Relaxed point defects in Na2ZrO3 (C2/c)

Each is one defect in a periodic cell, named by the atoms that it adds and removes. Nearby atoms may have rearranged, and its site needn't be the most stable one. Unless it was free, the lattice is the bulk crystal's, which may come from another functional.

One O vacancy (Na24O35Zr12, charge +1, atomic moments summing to 0.3 μB), loosely relaxed in r2SCAN:
71
Lattice="-8.4234 -4.8701 -0.0015 -8.4234 4.8701 -0.0015 1.92 0 -10.8897" pbc="T T T"
O -8.737 -2.222 -9.297
O -3.144 -2.241 -9.326
O -11.569 -0.963 -9.347
O -5.956 -0.994 -9.334
O -0.317 -0.979 -9.315
O -9.059 0.831 -9.322
O -3.449 0.83 -9.325
O -5.95 2.668 -9.314
Zr -9.833 -0.78 -8.197
Zr -4.167 -0.783 -8.168
Na -6.989 0.833 -8.193
Na -1.345 0.833 -8.177
Zr -9.833 2.428 -8.196
Zr -4.172 2.43 -8.167
Zr -7.021 -2.318 -8.086
Na -12.598 0.831 -8.121
Zr -7.022 3.969 -8.08
O -7.639 -4.039 -7.114
O -10.837 -2.228 -7.034
O -5.218 -2.233 -7.025
O -13.641 -0.972 -7
O -2.407 -0.972 -7.012
O -8.019 -0.945 -6.976
O -10.54 0.829 -7.029
O -4.921 0.829 -7.026
O -8.033 2.608 -6.994
Na -8.91 -2.375 -5.386
Na -3.257 -2.43 -5.432
Na -11.747 -0.769 -5.431
Na -0.58 -0.83 -5.376
Na -6.113 -0.748 -5.412
Na -14.417 0.765 -5.437
Na -8.8 0.777 -5.441
Na -3.182 0.766 -5.428
Na -6.007 2.431 -5.39
O -6.906 -2.632 -3.883
O -10.011 -0.831 -3.88
O -4.39 -0.825 -3.88
O -12.52 0.966 -3.899
O -6.901 0.965 -3.888
O -1.291 0.967 -3.891
O -9.709 2.237 -3.877
O -4.092 2.235 -3.87
O -7.209 4.039 -3.889
Zr -7.938 -4.08 -2.727
Zr -10.75 -2.439 -2.722
Zr -5.128 -2.444 -2.744
Na -13.552 -0.832 -2.739
Na -7.942 -0.829 -2.732
Na -2.326 -0.833 -2.722
Zr -10.75 0.791 -2.724
Zr -5.13 0.791 -2.716
Zr -7.941 2.426 -2.732
O -8.98 -2.64 -1.569
O -11.489 -0.83 -1.572
O -5.869 -0.831 -1.573
O -14.589 0.969 -1.567
O -8.976 0.967 -1.563
O -11.789 2.239 -1.584
O -6.172 2.239 -1.572
O -8.672 4.04 -1.567
O -3.356 0.963 -1.55
Na -6.964 -2.329 -0.09
Na -15.292 -0.874 -0.092
Na -9.753 -0.787 -0.023
Na -4.131 -0.78 -0.026
Na -1.5 0.739 -0.039
Na -12.706 0.768 -0.038
Na -7.09 0.763 -0.027
Na -9.825 2.449 -0.026
Na -4.205 2.432 -0.019

One Zr vacancy (Na24O36Zr11, charge -4), loosely relaxed in r2SCAN:
71
Lattice="-8.4234 -4.8701 -0.0015 -8.4234 4.8701 -0.0015 1.92 0 -10.8897" pbc="T T T"
Na -5.092 -2.39 -10.857
Na -2.296 -0.79 -10.861
Na -5.111 0.779 -10.852
Na -7.841 -0.726 -10.763
Na -10.838 0.832 -10.776
Na -2.293 2.369 -10.77
Na -13.613 -0.647 -10.655
Na 0.443 0.678 -10.703
Na -7.726 2.464 -10.666
O -6.144 -3.789 -9.483
O -0.586 -1.016 -9.5
O -5.769 2.406 -9.482
O -11.572 -0.954 -9.354
O -9.043 0.817 -9.352
O -3.223 -2.28 -9.324
O -8.767 -2.246 -9.343
O -5.936 -0.873 -9.347
O -3.359 0.772 -9.325
Zr -6.986 -2.586 -8.171
Zr -4.175 -0.792 -8.228
Na -12.665 0.792 -8.16
Na -1.304 0.791 -8.182
Na -6.985 0.897 -8.171
Zr -9.653 2.52 -8.183
Zr -4.316 2.519 -8.157
Zr -9.795 -0.792 -8.113
O -10.747 -2.28 -7.018
O -5.204 -2.245 -6.999
O -2.398 -0.954 -6.987
O -8.034 -0.873 -6.995
O -10.611 0.772 -7.017
O -4.927 0.816 -6.989
O -7.828 -3.788 -6.858
O -8.199 2.407 -6.86
O -13.384 -1.016 -6.842
Na -0.359 -0.647 -5.687
Na -6.241 2.462 -5.675
Na -6.131 -0.726 -5.578
Na -14.416 0.674 -5.64
Na -3.132 0.831 -5.565
Na -11.677 2.37 -5.571
Na -8.879 -2.389 -5.484
Na -11.675 -0.79 -5.481
Na -8.859 0.78 -5.491
O -6.919 -2.632 -3.862
O -4.397 -0.836 -3.901
O -12.516 0.957 -3.883
O -6.918 0.964 -3.905
O -1.299 0.975 -3.863
O -4.065 2.23 -3.853
O -7.218 4.038 -3.871
O -10.012 -0.827 -3.833
O -9.73 2.217 -3.815
Zr -5.142 -2.448 -2.769
Zr -5.132 0.795 -2.776
Zr -7.946 -4.082 -2.726
Zr -10.748 -2.447 -2.683
Na -13.561 -0.839 -2.729
Na -7.946 -0.826 -2.725
Na -2.33 -0.839 -2.721
Zr -10.761 0.795 -2.677
Zr -7.945 2.428 -2.726
O -8.972 -2.634 -1.589
O -11.495 -0.836 -1.551
O -5.879 -0.829 -1.62
O -14.593 0.974 -1.59
O -3.375 0.957 -1.57
O -11.826 2.23 -1.598
O -6.161 2.217 -1.636
O -8.673 4.037 -1.581
O -8.974 0.965 -1.548

One Zr vacancy (Na24O36Zr11, charge -3, atomic moments summing to 0.8 μB), loosely relaxed in r2SCAN:
71
Lattice="-8.4234 -4.8701 -0.0015 -8.4234 4.8701 -0.0015 1.92 0 -10.8897" pbc="T T T"
Na -5.091 -2.391 -10.875
Na -2.284 -0.787 -10.883
Na -5.119 0.769 -10.871
Na -7.842 -0.73 -10.789
Na -10.828 0.823 -10.807
Na -2.298 2.387 -10.805
Na -13.589 -0.657 -10.694
Na 0.439 0.698 -10.744
Na -7.744 2.46 -10.706
O -6.15 -3.804 -9.471
O -0.575 -1.013 -9.486
O -5.776 2.414 -9.476
O -3.202 -2.275 -9.322
O -8.766 -2.241 -9.335
O -11.569 -0.957 -9.345
O -5.94 -0.891 -9.343
O -9.047 0.82 -9.342
O -3.372 0.789 -9.323
Zr -6.987 -2.548 -8.168
Zr -4.177 -0.792 -8.213
Na -12.664 0.793 -8.16
Na -1.306 0.793 -8.18
Na -6.985 0.894 -8.172
Zr -9.69 2.499 -8.18
Zr -4.284 2.498 -8.164
Zr -9.792 -0.793 -8.128
O -10.768 -2.275 -7.022
O -5.205 -2.241 -7.008
O -2.4 -0.957 -6.996
O -8.03 -0.889 -6.999
O -10.596 0.789 -7.018
O -4.924 0.819 -7
O -7.822 -3.804 -6.868
O -13.393 -1.013 -6.855
O -8.192 2.416 -6.867
Na -6.127 -0.731 -5.552
Na -0.383 -0.655 -5.646
Na -14.411 0.696 -5.598
Na -6.224 2.461 -5.635
Na -8.88 -2.389 -5.467
Na -11.686 -0.789 -5.459
Na -8.85 0.769 -5.469
Na -3.144 0.823 -5.536
Na -11.674 2.386 -5.538
O -6.917 -2.637 -3.87
O -4.398 -0.835 -3.902
O -12.517 0.956 -3.886
O -6.918 0.965 -3.91
O -1.298 0.975 -3.87
O -4.07 2.232 -3.856
O -7.219 4.038 -3.876
O -10.011 -0.829 -3.841
O -9.727 2.217 -3.825
Zr -5.143 -2.447 -2.765
Zr -5.136 0.794 -2.772
Zr -7.947 -4.081 -2.727
Zr -10.747 -2.446 -2.687
Na -13.563 -0.839 -2.725
Na -7.946 -0.828 -2.726
Na -2.328 -0.839 -2.725
Zr -10.758 0.794 -2.681
Zr -7.944 2.428 -2.726
O -8.975 -2.637 -1.581
O -5.881 -0.83 -1.612
O -14.595 0.974 -1.583
O -3.375 0.957 -1.568
O -11.821 2.232 -1.594
O -6.164 2.217 -1.626
O -8.672 4.037 -1.576
O -11.493 -0.836 -1.55
O -8.973 0.966 -1.544

One interstitial O atom (Na24O37Zr12, charge -2), loosely relaxed in r2SCAN:
73
Lattice="-8.4234 -4.8701 -0.0015 -8.4234 4.8701 -0.0015 1.92 0 -10.8897" pbc="T T T"
Na -13.593 -0.609 -10.855
Na -5.085 -2.475 -10.817
Na -7.83 -0.724 -10.83
Na -2.245 -0.728 -10.812
Na -10.793 0.822 -10.801
Na 0.395 0.794 -10.829
Na -7.858 2.416 -10.811
O -4.181 2.454 -10.403
O -6.291 -4.037 -9.301
O -3.139 -2.302 -9.277
O -8.738 -2.205 -9.309
O -5.94 -1.001 -9.323
O -0.386 -0.944 -9.292
O -9.002 0.865 -9.28
O -11.461 -0.643 -9.17
O -3.223 0.566 -9.159
O -6.276 2.577 -9.134
Zr -4.181 2.433 -8.532
Zr -6.992 -2.429 -8.125
Zr -9.808 -0.775 -8.1
Zr -4.168 -0.801 -8.1
Na -7.001 0.801 -8.1
Na -1.339 0.83 -8.101
Na -12.612 0.854 -8.072
Zr -9.794 2.442 -8.137
Zr -7 4.069 -8.077
O -10.802 -2.262 -7.072
O -4.95 0.802 -7.069
O -5.245 -2.306 -6.952
O -13.643 -0.923 -7.03
O -7.775 -3.984 -6.941
O -7.966 -0.959 -6.939
O -2.416 -1.021 -6.9
O -10.486 0.848 -6.913
O -8.08 2.669 -6.909
Na -3.159 0.855 -5.597
Na -6.012 2.36 -5.587
Na -8.864 -2.437 -5.467
Na -11.772 -0.821 -5.535
Na -6.131 -0.792 -5.47
Na -14.416 0.767 -5.456
Na -8.766 0.785 -5.458
Na -0.571 -0.745 -5.441
Na -11.672 2.386 -5.429
O -6.936 0.891 -4.009
O -4.046 2.215 -3.954
O -6.903 -2.638 -3.864
O -4.386 -0.889 -3.918
O -10.016 -0.833 -3.893
O -12.536 0.94 -3.872
O -1.284 0.973 -3.903
O -9.75 2.224 -3.895
O -7.235 4.073 -3.928
Zr -10.748 -2.446 -2.753
Na -13.551 -0.823 -2.754
Na -7.942 -0.84 -2.759
Zr -5.125 0.786 -2.832
Zr -7.929 2.425 -2.81
Zr -7.943 -4.087 -2.735
Zr -5.133 -2.445 -2.721
Na -2.332 -0.842 -2.729
Zr -10.745 0.785 -2.732
O -6.139 2.256 -1.949
O -8.991 -2.648 -1.586
O -11.464 -0.837 -1.581
O -5.86 -0.814 -1.608
O -14.611 0.98 -1.554
O -8.955 0.964 -1.597
O -3.364 0.968 -1.612
O -11.792 2.221 -1.58
O -8.689 4.026 -1.621
Na -7.035 0.646 -0.104
Na -12.477 -2.312 -0.029

One interstitial O atom (Na24O37Zr12, charge -1, atomic moments summing to 0.9 μB), loosely relaxed in r2SCAN:
73
Lattice="-8.4234 -4.8701 -0.0015 -8.4234 4.8701 -0.0015 1.92 0 -10.8897" pbc="T T T"
Na -7.853 -0.744 -10.865
Na 0.465 0.733 -10.884
Na -7.902 2.454 -10.863
Na -5.107 -2.543 -10.801
Na -2.292 -0.639 -10.803
Na -10.815 0.859 -10.829
O -3.921 1.916 -10.341
O -6.275 -4.019 -9.293
O -3.15 -2.279 -9.269
O -8.737 -2.197 -9.302
O -5.928 -0.995 -9.306
O -0.358 -0.944 -9.301
O -11.527 -0.773 -9.264
O -9.031 0.861 -9.304
O -6.105 2.653 -9.266
O -3.153 0.586 -9.039
Zr -4.146 2.379 -8.371
Na -6.99 0.839 -8.154
Zr -9.781 2.463 -8.151
Zr -7.009 -2.423 -8.133
Zr -9.819 -0.756 -8.128
Zr -4.183 -0.85 -8.063
Na -12.613 0.825 -8.117
Na -1.284 0.84 -8.057
Zr -6.964 4.08 -8.123
O -10.83 -2.237 -7.06
O -4.953 0.828 -7.058
O -7.736 -4 -6.957
O -13.623 -0.963 -7.037
O -8.005 -0.946 -6.965
O -10.51 0.844 -6.965
O -8.035 2.656 -6.971
O -5.244 -2.285 -6.94
O -2.408 -1.028 -6.9
Na -8.867 -2.42 -5.454
Na -11.779 -0.797 -5.51
Na -0.548 -0.736 -5.458
Na -8.795 0.781 -5.46
Na -3.189 0.812 -5.512
Na -6.029 2.392 -5.54
Na -6.163 -0.773 -5.435
Na -14.417 0.788 -5.44
Na -11.662 2.397 -5.416
O -6.945 0.947 -3.965
O -6.916 -2.611 -3.861
O -10.032 -0.811 -3.907
O -4.415 -0.82 -3.888
O -12.552 0.979 -3.882
O -1.298 0.992 -3.904
O -4.084 2.244 -3.923
O -9.769 2.251 -3.914
O -7.253 4.093 -3.93
Zr -10.752 -2.427 -2.765
Na -13.563 -0.796 -2.793
Na -7.963 -0.821 -2.776
Zr -5.155 0.835 -2.755
Zr -7.97 2.454 -2.822
Zr -7.947 -4.062 -2.72
Zr -5.151 -2.403 -2.716
Na -2.353 -0.81 -2.733
Zr -10.771 0.808 -2.739
O -6.2 2.344 -1.843
O -9 -2.62 -1.581
O -11.476 -0.809 -1.592
O -5.897 -0.788 -1.589
O -14.604 0.978 -1.563
O -8.992 0.987 -1.603
O -3.372 1 -1.598
O -11.804 2.251 -1.586
O -8.696 4.048 -1.603
Na -7.244 0.528 -0.154
Na -6.887 3.913 -0.068
Na -12.354 -2.248 -0.03

One interstitial Na atom (Na25O36Zr12, charge +1), loosely relaxed in r2SCAN:
73
Lattice="-8.4234 -4.8701 -0.0015 -8.4234 4.8701 -0.0015 1.92 0 -10.8897" pbc="T T T"
Na -13.469 -0.755 -10.889
Na -7.835 -0.776 -10.888
Na -5.164 0.761 -10.886
Na -7.888 2.401 -10.865
Na -1.425 0.943 -10.105
O -6.231 -4.038 -9.315
O -8.754 -2.236 -9.293
O -3.147 -2.245 -9.31
O -11.57 -0.96 -9.347
O -5.946 -0.969 -9.332
O -0.363 -0.916 -9.347
O -9.064 0.839 -9.326
O -3.435 0.831 -9.293
O -5.947 2.644 -9.316
Zr -6.972 -2.427 -8.16
Zr -9.802 -0.779 -8.166
Zr -4.186 -0.802 -8.155
Na -12.599 0.834 -8.168
Na -6.986 0.834 -8.17
Zr -9.806 2.435 -8.163
Zr -4.183 2.455 -8.158
Zr -6.976 4.088 -8.161
Na -1.37 0.835 -7.7
O -7.689 -4.038 -6.993
O -10.85 -2.199 -7.002
O -5.219 -2.234 -7.012
O -13.644 -0.965 -7.001
O -8.024 -0.964 -7.009
O -2.419 -0.992 -6.972
O -10.526 0.836 -7.016
O -4.913 0.833 -7.017
O -8.034 2.647 -7.043
Na -6.128 -0.759 -5.452
Na -14.394 0.771 -5.474
Na -11.672 2.417 -5.451
Na -8.842 -2.375 -5.394
Na -11.741 -0.76 -5.447
Na -0.524 -0.839 -5.406
Na -3.238 0.737 -5.387
Na -8.793 0.764 -5.448
Na -6.062 2.425 -5.449
O -6.898 -2.633 -3.906
O -10.007 -0.841 -3.871
O -4.385 -0.824 -3.878
O -12.516 0.962 -3.914
O -6.895 0.959 -3.88
O -1.298 0.961 -3.904
O -9.705 2.232 -3.882
O -7.203 4.028 -3.902
O -4.087 2.214 -3.843
Zr -7.925 -4.086 -2.779
Zr -5.135 -2.455 -2.774
Na -13.562 -0.828 -2.824
Zr -10.733 -2.445 -2.726
Na -7.938 -0.833 -2.718
Na -2.323 -0.836 -2.73
Zr -10.739 0.793 -2.734
Zr -5.14 0.775 -2.712
Zr -7.946 2.42 -2.727
O -8.96 -2.641 -1.6
O -5.877 -0.854 -1.585
O -11.491 -0.817 -1.589
O -14.587 0.959 -1.594
O -8.978 0.967 -1.56
O -11.794 2.223 -1.597
O -6.184 2.244 -1.581
O -8.663 4.04 -1.591
O -3.371 0.992 -1.477
Na -12.844 -2.07 -0.289
Na -4.185 -1.108 -0.131
Na -1.153 0.647 -0.135
Na -7.023 -2.424 -0.028
Na -12.709 0.79 -0.008

One interstitial Zr atom (Na24O36Zr13, charge +4), loosely relaxed in r2SCAN:
73
Lattice="-8.4234 -4.8701 -0.0015 -8.4234 4.8701 -0.0015 1.92 0 -10.8897" pbc="T T T"
Na -5.173 0.754 -10.877
Na -7.88 2.404 -10.879
Zr -1.411 0.931 -9.734
O -8.776 -2.279 -9.371
O -11.52 -0.996 -9.378
O -0.409 -0.792 -9.393
O -6.248 -4.014 -9.329
O -3.117 -2.194 -9.291
O -5.913 -0.958 -9.324
O -9.076 0.882 -9.323
O -3.36 0.852 -9.338
O -5.936 2.69 -9.308
Zr -9.797 -0.712 -8.161
Na -12.584 0.851 -8.238
Na -6.972 0.863 -8.203
Zr -6.909 -2.402 -8.149
Zr -4.184 -0.811 -8.121
Zr -9.815 2.434 -8.122
Zr -4.2 2.512 -8.136
Zr -6.927 4.123 -8.134
O -10.841 -2.152 -7.053
O -8.012 -0.952 -7.083
O -8.022 2.685 -7.093
O -7.658 -3.998 -7.024
O -5.189 -2.23 -7.015
O -2.404 -0.963 -6.968
O -13.618 -0.926 -7.003
O -10.534 0.855 -7.015
O -4.876 0.86 -7.047
Na -1.342 0.919 -6.538
Na -11.684 -0.656 -5.504
Na -14.35 0.762 -5.482
Na -6.096 2.435 -5.453
Na -6.086 -0.765 -5.432
Na -8.761 0.749 -5.434
Na -11.66 2.421 -5.435
Na -8.607 -2.187 -5.296
Na -3.428 0.657 -5.256
Na -8.908 3.826 -5.326
O -1.243 0.973 -4.031
O -6.848 -2.644 -3.941
O -9.931 -0.841 -3.947
O -12.482 0.939 -3.937
O -6.853 0.903 -3.878
O -9.666 2.208 -3.9
O -7.151 3.977 -3.929
O -4.369 -0.836 -3.824
O -4.012 2.077 -3.616
Zr -7.861 -4.124 -2.853
Na -13.513 -0.864 -2.885
Zr -5.112 -2.51 -2.799
Zr -10.594 -2.351 -2.83
Na -2.297 -0.842 -2.754
Na -7.905 -0.846 -2.673
Zr -5.249 0.716 -2.669
Zr -10.719 0.817 -2.738
Zr -7.94 2.412 -2.704
O -8.922 -2.677 -1.671
O -5.889 -0.911 -1.569
O -11.393 -0.832 -1.646
O -14.569 0.915 -1.624
O -8.959 0.959 -1.563
O -11.757 2.195 -1.617
O -6.2 2.209 -1.565
O -8.652 4.027 -1.648
O -3.366 0.9 -0.794
Na -12.875 -1.92 -0.458
Na -9.437 -4.244 -0.245
Na -4.204 -1.253 -0.211
Na -7.024 -2.422 -0.07
Na -15.372 -0.773 -0.033
Na -9.72 -0.772 -0.041
Na -12.696 0.793 -0.022

One interstitial Zr atom (Na24O36Zr13, charge +3, atomic moments summing to 0.8 μB), loosely relaxed in r2SCAN:
73
Lattice="-8.4234 -4.8701 -0.0015 -8.4234 4.8701 -0.0015 1.92 0 -10.8897" pbc="T T T"
Na -10.771 0.822 -10.889
Na -5.211 0.77 -10.87
Na -7.874 2.407 -10.883
Zr -1.473 1.042 -9.811
O -8.675 -2.245 -9.409
O -11.528 -0.987 -9.394
O -3.442 0.789 -9.389
O -6.208 -4.033 -9.321
O -3.116 -2.23 -9.298
O -5.914 -0.963 -9.324
O -0.422 -0.754 -9.344
O -9.053 0.868 -9.329
O -5.937 2.664 -9.316
Zr -6.903 -2.419 -8.152
Zr -9.785 -0.76 -8.177
Na -12.569 0.829 -8.209
Na -6.961 0.842 -8.18
Zr -4.169 2.48 -8.153
Zr -4.173 -0.825 -8.135
Zr -9.796 2.431 -8.138
Zr -6.935 4.107 -8.141
O -8.01 -0.973 -7.057
O -8.007 2.648 -7.077
O -7.628 -4.018 -7.008
O -5.182 -2.237 -7.006
O -10.848 -2.138 -6.999
O -13.605 -0.957 -7.011
O -2.404 -1.001 -6.957
O -10.511 0.833 -7.028
O -4.855 0.843 -7.037
Na -1.336 0.891 -6.689
Na -11.687 -0.691 -5.472
Na -8.756 0.746 -5.456
Na -14.352 0.761 -5.482
Na -6.083 -0.767 -5.412
Na -11.656 2.404 -5.447
Na -6.051 2.414 -5.441
Na -8.671 -2.205 -5.273
Na -3.395 0.669 -5.259
Na -8.905 3.835 -5.336
O -1.263 0.964 -3.989
O -6.858 -2.64 -3.925
O -9.954 -0.862 -3.891
O -12.485 0.95 -3.932
O -9.667 2.2 -3.913
O -7.158 3.988 -3.929
O -4.358 -0.824 -3.813
O -6.838 0.917 -3.845
O -4.038 2.127 -3.681
Na -13.528 -0.839 -2.909
Zr -7.879 -4.124 -2.831
Zr -5.116 -2.489 -2.785
Zr -10.649 -2.387 -2.755
Na -2.289 -0.861 -2.764
Na -7.9 -0.847 -2.672
Zr -10.717 0.812 -2.739
Zr -7.925 2.402 -2.72
Zr -5.179 0.741 -2.609
O -8.927 -2.686 -1.64
O -5.876 -0.909 -1.553
O -11.409 -0.805 -1.622
O -14.561 0.911 -1.617
O -8.959 0.964 -1.567
O -11.757 2.206 -1.61
O -6.217 2.228 -1.554
O -8.658 4.026 -1.638
O -3.445 1.024 -1.047
Na -12.934 -1.832 -0.493
Na -4.164 -1.214 -0.185
Na -1.044 0.605 -0.202
Na -7.008 -2.426 -0.051
Na -15.395 -0.76 -0.017
Na -9.702 -0.743 -0.034

O in place of one Na atom (Na23O37Zr12, charge +1), loosely relaxed in r2SCAN:
72
Lattice="-8.4234 -4.8701 -0.0015 -8.4234 4.8701 -0.0015 1.92 0 -10.8897" pbc="T T T"
Na -5.228 0.825 -10.862
Na 0.43 0.771 -10.858
Na -7.901 2.447 -10.869
Na -5.113 -2.462 -10.813
O -11.537 -0.905 -9.397
O -3.395 0.875 -9.385
O -6.212 -3.955 -9.258
O -8.72 -2.223 -9.325
O -3.152 -2.19 -9.281
O -0.317 -0.909 -9.33
O -9.037 0.887 -9.334
O -5.946 2.695 -9.331
O -5.887 -0.982 -9.208
Zr -7.086 -2.355 -8.155
Zr -9.802 -0.718 -8.17
Zr -4.079 -0.623 -8.189
Na -12.566 0.863 -8.207
Na -1.345 0.89 -8.156
Zr -9.759 2.494 -8.181
Zr -4.164 2.541 -8.206
Zr -6.966 4.128 -8.16
Na -6.95 0.86 -8.092
O -10.826 -2.17 -7.062
O -4.826 0.962 -7.104
O -7.693 -3.975 -6.988
O -13.612 -0.906 -7.016
O -8.069 -0.928 -7.044
O -2.367 -0.905 -7.008
O -10.523 0.878 -7.031
O -8.006 2.683 -7.026
O -5.138 -1.991 -6.579
O -5.575 -1.092 -5.457
Na -11.76 -0.786 -5.45
Na -0.509 -0.736 -5.454
Na -3.172 0.815 -5.501
Na -11.517 2.348 -5.451
Na -6.045 2.308 -5.516
Na -8.755 -2.381 -5.383
Na -14.45 0.739 -5.391
Na -8.702 0.713 -5.443
O -4.571 -1.016 -4.341
O -10.045 -0.857 -3.876
O -12.562 0.909 -3.898
O -1.342 0.929 -3.877
O -9.757 2.218 -3.865
O -4.143 2.19 -3.906
O -6.987 -2.766 -3.79
O -6.971 1.008 -3.849
O -7.27 4.021 -3.836
Na -7.95 -0.867 -2.79
Zr -8.038 -4.123 -2.681
Zr -5.236 -2.595 -2.723
Zr -10.795 -2.468 -2.737
Na -13.604 -0.87 -2.747
Na -2.352 -0.863 -2.686
Zr -10.783 0.751 -2.722
Zr -5.248 0.856 -2.735
Zr -8.022 2.422 -2.731
O -5.82 -0.864 -1.716
O -9.05 -2.65 -1.555
O -11.537 -0.859 -1.577
O -3.42 0.913 -1.618
O -11.841 2.236 -1.631
O -6.182 2.212 -1.571
O -14.617 0.926 -1.513
O -9.021 0.937 -1.546
O -8.735 4.001 -1.509
Na -4.146 -0.789 -0.07
Na -15.369 -0.757 -0.018
Na -9.779 -0.772 -0.037
Na -12.693 0.769 -0.01
Na -4.211 2.428 -0.023

O in place of one Na atom (Na23O37Zr12, charge +3), loosely relaxed in r2SCAN:
72
Lattice="-8.4234 -4.8701 -0.0015 -8.4234 4.8701 -0.0015 1.92 0 -10.8897" pbc="T T T"
Na -13.488 -0.799 -10.861
Na -7.844 -0.755 -10.856
Na -2.234 -0.719 -10.871
Na 0.385 0.762 -10.856
Na -7.928 2.418 -10.865
O -11.593 -0.924 -9.432
O -6.218 -4.072 -9.347
O -3.122 -2.268 -9.319
O -5.921 -1 -9.285
O -0.323 -0.969 -9.298
O -9.039 0.823 -9.333
O -3.415 0.821 -9.343
O -5.95 2.604 -9.314
O -8.635 -2.113 -9.078
Zr -9.979 -0.754 -8.322
Zr -6.827 -2.562 -8.208
Zr -4.12 -0.777 -8.174
Na -12.578 0.79 -8.172
Na -6.968 0.769 -8.153
Na -1.339 0.851 -8.157
Zr -9.774 2.44 -8.159
Zr -4.203 2.392 -8.156
Zr -6.981 3.991 -8.127
O -10.825 -2.197 -7.087
O -4.876 0.828 -7.062
O -7.667 -4.066 -7.003
O -5.098 -2.339 -7.044
O -13.628 -1.005 -7.001
O -2.376 -0.98 -7.004
O -10.457 0.774 -7.018
O -8 2.578 -7.009
O -7.594 -1.139 -6.374
Na -9.138 -2.561 -5.53
Na -3.271 -2.429 -5.463
Na -11.749 -0.779 -5.466
Na -6.031 2.27 -5.497
O -6.597 -1.266 -5.421
Na -0.533 -0.82 -5.427
Na -14.376 0.641 -5.434
Na -3.281 0.656 -5.395
Na -8.771 0.782 -5.394
O -6.927 -2.195 -4.457
O -10.034 -0.816 -3.874
O -12.544 1.006 -3.902
O -1.317 0.979 -3.859
O -9.725 2.247 -3.857
O -4.111 2.256 -3.881
O -4.339 -0.785 -3.844
O -6.948 1.018 -3.841
O -7.296 4.093 -3.824
Na -13.611 -0.784 -2.774
Zr -5.152 0.814 -2.758
Zr -10.805 -2.419 -2.703
Zr -4.997 -2.353 -2.727
Na -7.971 -0.801 -2.708
Na -2.348 -0.814 -2.708
Zr -10.747 0.785 -2.738
Zr -7.962 2.405 -2.715
Zr -8.119 -4.184 -2.598
O -6.274 -3.735 -1.799
O -9.02 -2.6 -1.555
O -11.526 -0.797 -1.57
O -5.9 -0.81 -1.613
O -9.011 0.981 -1.554
O -11.81 2.284 -1.579
O -6.2 2.271 -1.574
O -3.393 1.002 -1.546
O -8.752 4.062 -1.488
Na -7.007 -2.358 -0.081
Na -4.351 2.437 -0.083
Na -12.709 0.828 -0.049
Na -7.107 0.767 -0.005

O in place of one Na atom (Na23O37Zr12, charge -3), loosely relaxed in r2SCAN:
72
Lattice="-8.4234 -4.8701 -0.0015 -8.4234 4.8701 -0.0015 1.92 0 -10.8897" pbc="T T T"
Na -7.827 -0.727 -10.878
Na -5.211 0.771 -10.885
Na -13.525 -0.566 -10.784
Na -10.934 0.945 -10.777
Na -7.86 2.359 -10.749
O -5.048 -2.528 -9.525
O -6.548 -4.333 -9.404
O -8.734 -2.274 -9.421
O -2.74 -2.128 -9.382
O -11.552 -0.986 -9.367
O -3.417 0.796 -9.422
O -0.288 -1.057 -9.264
O -9.047 0.793 -9.302
O -5.915 2.606 -9.301
O -6.202 -0.534 -9.223
Zr -6.782 -2.465 -8.476
Zr -4.249 -0.985 -8.468
Zr -9.709 -0.845 -8.195
Na -12.56 0.773 -8.227
Na -1.335 0.773 -8.215
Zr -4.168 2.349 -8.197
Zr -9.764 2.427 -8.061
Zr -6.987 4.045 -8.076
Na -7.023 0.899 -7.967
O -10.787 -2.31 -7.055
O -7.673 -4.059 -7.002
O -5.225 -2.218 -6.978
O -13.566 -0.976 -6.982
O -8.049 -0.971 -7.004
O -2.398 -1.005 -6.978
O -10.55 0.757 -6.99
O -4.889 0.839 -7.03
O -7.998 2.591 -6.859
Na -8.776 -2.53 -5.584
Na -11.699 -0.764 -5.551
Na -6.119 -0.731 -5.585
Na -3.173 0.717 -5.568
Na -5.951 -3.983 -5.522
Na -3.354 -2.403 -5.512
Na -6.027 2.442 -5.459
Na -0.519 -0.749 -5.446
Na -8.811 0.731 -5.434
O -1.293 0.967 -3.953
O -6.92 -2.599 -3.862
O -10.009 -0.791 -3.902
O -4.4 -0.821 -3.92
O -12.522 0.999 -3.908
O -6.927 0.979 -3.911
O -9.717 2.254 -3.867
O -4.106 2.259 -3.945
O -7.222 4.051 -3.874
Zr -10.748 -2.429 -2.818
Na -13.561 -0.816 -2.766
Na -2.335 -0.819 -2.773
Zr -5.135 0.803 -2.792
Zr -7.937 -4.045 -2.705
Zr -5.164 -2.419 -2.701
Na -7.94 -0.829 -2.668
Zr -10.777 0.819 -2.733
Zr -7.949 2.455 -2.725
O -9.052 -2.639 -1.664
O -14.567 0.926 -1.657
O -11.492 -0.825 -1.636
O -5.828 -0.767 -1.643
O -8.992 0.986 -1.566
O -3.366 0.986 -1.625
O -6.174 2.246 -1.627
O -11.798 2.264 -1.592
O -8.7 4.06 -1.589
Na -1.526 0.76 -0.072
Na -12.643 -2.402 -0.039
Na -4.092 -0.724 -0.037
